Relaxed point defects in ScFe3Pb4B4O16 (P-1)

Each is one defect in a periodic cell, named by the atoms that it adds and removes. Nearby atoms may have rearranged, and its site needn't be the most stable one. Unless it was free, the lattice is the bulk crystal's, which may come from another functional.

One interstitial H atom (B8Fe6HO32Pb8Sc2, net moment 9 μB), relaxed in r2SCAN+rVV10+U with the lattice free:
57
Lattice="-6.9949 -6.0486 0.0078 -0.0029 -12.118 0.0579 0.0024 30.2698 8.302" pbc="T T T"
Fe -6.985 -9.077 0.038
Sc -0.029 -6.088 0.048
Sc -6.991 -6.011 0.054
O -5.714 -10.58 0.817
O -5.603 -4.624 0.764
O -6.243 -13.668 1.1
O -6.255 -7.619 1.052
Pb -3.941 -1.527 1.241
Pb -3.903 -7.602 1.263
O -1.231 -5.735 1.724
O -1.222 -3.34 1.669
O -1.226 0.292 1.74
O -1.226 2.667 1.728
B -4.952 -4.581 1.964
B -5.043 1.536 1.967
B -1.546 -4.531 2.297
B -1.584 1.49 2.332
O -4.576 -5.763 2.58
O -4.633 -3.375 2.566
O -4.72 0.337 2.578
O -4.67 2.727 2.555
Pb -0.478 -1.552 3.042
Pb -0.41 4.42 2.979
O -2.738 4.514 3.222
O -2.818 -1.481 3.282
O -2.279 1.491 3.535
O -2.16 7.619 3.481
Fe -3.421 6.068 4.15
Fe -3.597 0.032 4.236
Fe -3.508 3.015 4.182
Fe -3.516 9.097 4.163
O -4.742 4.629 4.858
O -4.845 10.541 4.875
O -4.186 7.55 5.148
O -4.389 13.707 5.167
Pb -6.887 1.063 5.266
Pb -6.526 7.596 5.363
O -2.186 17.838 5.729
O -2.382 9.441 5.816
O -2.43 11.834 5.8
O -2.387 15.449 5.808
B -5.347 16.783 6.011
B -5.459 10.519 6.109
H -5.098 14.838 6.161
B -2.044 10.645 6.408
B -1.948 16.625 6.379
O -5.795 17.902 6.628
O -5.857 11.704 6.674
O -5.54 15.56 6.682
O -5.733 9.328 6.754
Pb -3.061 19.77 7.108
Pb -3.014 13.614 7.186
O -0.721 19.704 7.212
O -0.732 25.794 7.291
O -1.365 22.791 7.533
O -1.289 16.616 7.589
Fe -6.992 15.106 8.345
